Relaxed surfaces of CaTi2SnO6 (Amm2)

Miller indices refer to the conventional cell with roughly a = 3.7 Å, b = 7.6 Å, c = 9.4 Å. A slab's termination, or an adsorbate's site, needn't be the most stable one. Unless it was free, the lattice is the bulk crystal's, which may come from another functional.

A (100) slab (3 Ca, 18 O, 3 Sn and 6 Ti atoms), relaxed in r2SCAN with the first 10 atoms held:
30
Lattice="5.9428 0 0 -1.2066 5.819 0 0 0 24.2944" pbc="T T F"
Ti 2.744 0.199 11.22
O 0.221 1.72 11.22
O 3.314 2.14 11.22
Ti 5.098 3.092 11.22
O 0.074 4.777 11.22
O 3.097 5.253 11.22
Ca 5.93 0.01 13.075
O 2.311 0.65 13.075
Sn 2.373 2.905 13.075
O 4.569 3.424 13.075
O 3.43 2.045 7.328
O 0.14 4.723 7.28
Ti 2.756 0.184 7.602
Ti 5.115 3.083 7.602
O 0.324 1.835 7.766
O 3.005 5.129 7.766
Sn 2.35 2.924 9.154
O 2.299 0.6 9.345
O 4.616 3.446 9.345
Ca 5.887 0.046 9.359
O 3.274 2.172 14.933
O 0.124 4.736 14.927
Ti 2.768 0.2 14.958
O 0.223 1.675 14.951
Ti 5.103 3.068 14.958
O 3.141 5.261 14.951
Ca -1.108 5.739 16.54
O 2.342 0.636 16.762
O 4.589 3.397 16.762
Sn 2.555 2.758 16.854

A (010) slab (3 Ca, 18 O, 3 Sn and 6 Ti atoms), relaxed in r2SCAN:
30
Lattice="3.7098 0 0 0 9.2181 0 0 0 26.2529" pbc="T T F"
O 0 6.264 7.197
Ti 1.855 6.682 7.621
O 1.855 8.329 8.018
Ca 0 0.167 9.307
O 1.855 5.781 9.284
O 1.855 1.612 9.488
Sn 0 4.456 9.499
O 1.855 8.209 10.869
O 0 5.891 11.116
Ti 1.855 1.971 11.226
Ti 1.855 6.545 11.246
O 0 1.378 11.381
O 1.855 3.771 11.484
Sn 0 0.001 13.126
O 1.855 1.179 13.126
Ca 0 4.526 13.126
O 1.855 6.193 13.126
O 1.855 3.771 14.769
O 0 1.378 14.872
Ti 1.855 1.971 15.026
Ti 1.855 6.545 15.007
O 0 5.891 15.136
O 1.855 8.209 15.384
O 1.855 1.612 16.765
Sn 0 4.456 16.754
Ca 0 0.167 16.946
O 1.855 5.781 16.969
O 1.855 8.329 18.234
Ti 1.855 6.682 18.632
O 0 6.264 19.056

A (011) slab (6 Ca, 36 O, 6 Sn and 12 Ti atoms), relaxed in r2SCAN with the first 30 atoms held:
60
Lattice="5.9428 0 0 0 7.4195 0 0 0 32.4771" pbc="T T F"
Ti 2.744 1.855 12.088
Ti 2.744 5.565 12.088
Ca 5.93 0 12.277
Ca 5.93 3.71 12.277
O 4.303 1.855 12.853
O 4.303 5.565 12.853
O 1.28 1.855 13.329
O 1.28 5.565 13.329
O 5.776 0 14.682
O 5.776 3.71 14.682
Ti 0.362 1.855 15.014
Ti 0.362 5.565 15.014
Sn 3.58 0 15.201
Sn 3.58 3.71 15.201
O 4.52 1.855 15.966
O 4.52 5.565 15.966
O 1.428 1.855 16.386
O 1.428 5.565 16.386
O 3.518 0 17.456
O 3.518 3.71 17.456
Ti 3.95 1.855 17.907
Ti 3.95 5.565 17.907
Ca 1.194 0 18.096
Ca 1.194 3.71 18.096
O 5.51 1.855 18.672
O 5.51 5.565 18.672
O 2.487 1.855 19.148
O 2.487 5.565 19.148
O 1.04 0 20.501
O 1.04 3.71 20.501
O 1.149 1.855 8.373
O 4.955 3.743 8.836
O 4.955 7.386 8.836
Sn 2.482 0.118 9.22
Ti 5.507 1.855 9.206
Sn 2.482 3.592 9.22
Ti 5.145 5.565 9.427
O 3.357 1.855 10.074
O 3.543 5.565 10.28
O 0.346 5.565 10.73
O 0.221 1.855 10.827
O 2.341 0.01 11.635
O 2.341 3.7 11.635
Ti 1.639 1.855 20.797
Ti 1.551 5.565 20.789
Sn 4.794 3.734 20.971
Sn 4.794 7.395 20.971
O 5.795 1.855 21.749
O 5.664 5.565 21.821
O 2.71 1.855 22.15
O 2.622 5.565 22.171
O 4.686 0.142 23.481
O 4.686 3.567 23.481
Ti 5.439 1.855 23.564
Ti 5.075 5.565 23.822
Ca 2.317 3.908 23.923
Ca 2.317 7.221 23.923
O 1.035 1.855 24.374
O 0.733 5.565 24.527
O 3.629 5.565 24.854

A (001) slab (6 Ca, 36 O, 6 Sn and 12 Ti atoms), relaxed in r2SCAN with the first 24 atoms held:
60
Lattice="7.4195 0 0 0 7.5029 0 0 0 28.8698" pbc="T T F"
Ca 0 0 12.119
Ca 3.71 0 12.119
Sn 0 3.751 12.142
Sn 3.71 3.751 12.142
O 1.855 3.751 13.354
O 5.565 3.751 13.354
O 0 1.963 13.518
O 3.71 1.963 13.518
O 0 5.54 13.518
O 3.71 5.54 13.518
O 1.855 0 13.786
O 5.565 0 13.786
Ti 1.855 1.886 14.137
Ti 5.565 1.886 14.137
Ti 1.855 5.616 14.137
Ti 5.565 5.616 14.137
O 1.855 2.278 15.83
O 5.565 2.278 15.83
O 1.855 5.225 15.83
O 5.565 5.225 15.83
Ca 0 3.751 16.728
Ca 3.71 3.751 16.728
Sn 0 0 16.751
Sn 3.71 0 16.751
Sn 0 0 7.739
Ca 0 3.751 7.936
O 0 1.816 8.86
O 0 5.687 8.86
O 1.738 0 8.959
O 5.681 0 8.959
O 1.755 3.751 9.293
O 5.664 3.751 9.293
O 3.71 1.783 9.392
O 3.71 5.72 9.392
Ti 1.916 1.833 9.674
Ti 5.504 1.833 9.674
Ti 1.916 5.67 9.674
Ti 5.504 5.67 9.674
O 1.781 1.518 11.41
O 5.639 1.518 11.41
O 1.781 5.985 11.41
O 5.639 5.985 11.41
O 3.71 1.877 18.081
O 3.71 5.626 18.081
O 0 1.737 18.238
O 0 5.766 18.238
O 2.005 0 18.281
O 5.415 0 18.281
O 1.804 3.751 18.29
O 5.616 3.751 18.29
Ti 1.875 1.944 18.739
Ti 5.545 1.944 18.739
Ti 1.875 5.559 18.739
Ti 5.545 5.559 18.739
Ca 3.71 0 20.356
O 2.321 1.98 20.446
O 5.098 1.98 20.446
O 2.321 5.523 20.446
O 5.098 5.523 20.446
Sn 3.71 3.751 21.2

A (031) slab (5 Ca, 30 O, 5 Sn and 10 Ti atoms), relaxed in r2SCAN with the first 17 atoms held:
50
Lattice="3.7098 0 0 0 14.3271 0 0 0 26.3583" pbc="T T F"
Ti 1.855 11.323 11.198
Sn 0 4.455 11.29
O 1.855 13.059 11.264
O 1.855 5.625 11.607
O 0 0.82 12.337
Ti 1.855 1.438 12.426
Ca 0 8.881 12.491
O 1.855 10.49 12.927
O 1.855 2.969 13.247
O 0 5.314 13.376
Ti 1.855 5.892 13.612
O 1.855 7.628 13.678
Sn 0 13.351 13.703
O 1.855 0.194 14.021
O 0 9.717 14.751
Ti 1.855 10.335 14.84
Ca 0 3.45 14.904
O 0 12.189 7.143
Ti 1.855 12.432 7.688
Ca 0 5.188 8.017
O 1.855 6.585 8.215
O 0 1.636 8.301
O 1.855 3.758 8.281
O 1.855 13.929 8.527
Ti 1.855 2.019 8.652
Sn 0 9.745 8.957
O 1.855 11.156 9.045
Ti 1.855 6.882 9.981
O 0 6.335 10.054
Ca 0 14.282 10.135
O 1.855 1.606 10.438
O 1.855 8.64 10.45
O 0 10.736 10.84
O 1.855 5.068 15.274
O 1.855 11.901 15.548
O 0 14.222 15.716
Ti 1.855 0.484 16.089
O 1.855 2.268 16.176
Sn 0 7.763 16.462
O 1.855 9.209 16.523
O 0 4.348 17.094
Ti 1.855 4.968 17.274
Ca 0 12.587 17.478
O 1.855 6.66 17.691
O 1.855 14.014 17.667
Ti 1.855 9.502 18.334
O 0 8.908 18.488
O 1.855 11.194 18.476
Sn 0 2.759 18.594
O 1.855 3.891 18.855

A (011) slab (9 Ca, 54 O, 9 Sn and 18 Ti atoms), relaxed in r2SCAN with the first 45 atoms held:
90
Lattice="5.9428 0 0 0 11.1293 0 0 0 32.4771" pbc="T T F"
Ti 2.744 1.855 12.088
Ti 2.744 5.565 12.088
Ti 2.744 9.274 12.088
Ca 5.93 0 12.277
Ca 5.93 3.71 12.277
Ca 5.93 7.42 12.277
O 4.303 1.855 12.853
O 4.303 5.565 12.853
O 4.303 9.274 12.853
O 1.28 1.855 13.329
O 1.28 5.565 13.329
O 1.28 9.274 13.329
O 5.776 0 14.682
O 5.776 3.71 14.682
O 5.776 7.42 14.682
Ti 0.362 1.855 15.014
Ti 0.362 5.565 15.014
Ti 0.362 9.274 15.014
Sn 3.58 0 15.201
Sn 3.58 3.71 15.201
Sn 3.58 7.42 15.201
O 4.52 1.855 15.966
O 4.52 5.565 15.966
O 4.52 9.274 15.966
O 1.428 1.855 16.386
O 1.428 5.565 16.386
O 1.428 9.274 16.386
O 3.518 0 17.456
O 3.518 3.71 17.456
O 3.518 7.42 17.456
Ti 3.95 1.855 17.907
Ti 3.95 5.565 17.907
Ti 3.95 9.274 17.907
Ca 1.194 0 18.096
Ca 1.194 3.71 18.096
Ca 1.194 7.42 18.096
O 5.51 1.855 18.672
O 5.51 5.565 18.672
O 5.51 9.274 18.672
O 2.487 1.855 19.148
O 2.487 5.565 19.148
O 2.487 9.274 19.148
O 1.04 0 20.501
O 1.04 3.71 20.501
O 1.04 7.42 20.501
O 1.14 1.855 8.387
O 5.139 7.42 8.585
O 5.022 3.796 8.853
O 5.022 11.043 8.853
Sn 2.409 0.146 9.172
Ti 5.454 1.855 9.226
Sn 2.409 3.564 9.172
Ti 5.155 5.63 9.32
Ti 5.155 9.21 9.32
Sn 2.304 7.42 9.462
O 3.395 1.855 9.936
O 3.543 5.789 10.185
O 3.543 9.05 10.185
O 0.388 5.672 10.599
O 0.388 9.167 10.599
O 0.194 1.855 10.814
O 2.374 3.712 11.491
O 2.374 11.127 11.491
O 2.263 7.42 11.625
Ti 1.628 1.855 20.84
Ti 1.545 5.555 20.871
Ti 1.545 9.284 20.871
Sn 4.767 3.742 21.11
Sn 4.767 11.097 21.11
Sn 4.762 7.42 21.18
O 5.83 1.855 21.813
O 5.73 5.502 21.864
O 5.73 9.337 21.864
O 2.734 1.855 22.144
O 2.67 5.452 22.178
O 2.67 9.387 22.178
O 4.735 7.42 23.331
O 4.73 0.146 23.518
O 4.73 3.564 23.518
Ti 5.499 1.855 23.636
Ti 5.149 5.582 23.901
Ti 5.149 9.257 23.901
Ca 2.36 3.989 24.036
Ca 2.36 10.85 24.036
O 1.098 1.855 24.429
Ca 2.461 7.42 24.495
O 0.801 5.61 24.626
O 0.801 9.229 24.626
O 3.736 5.552 24.982
O 3.736 9.287 24.982
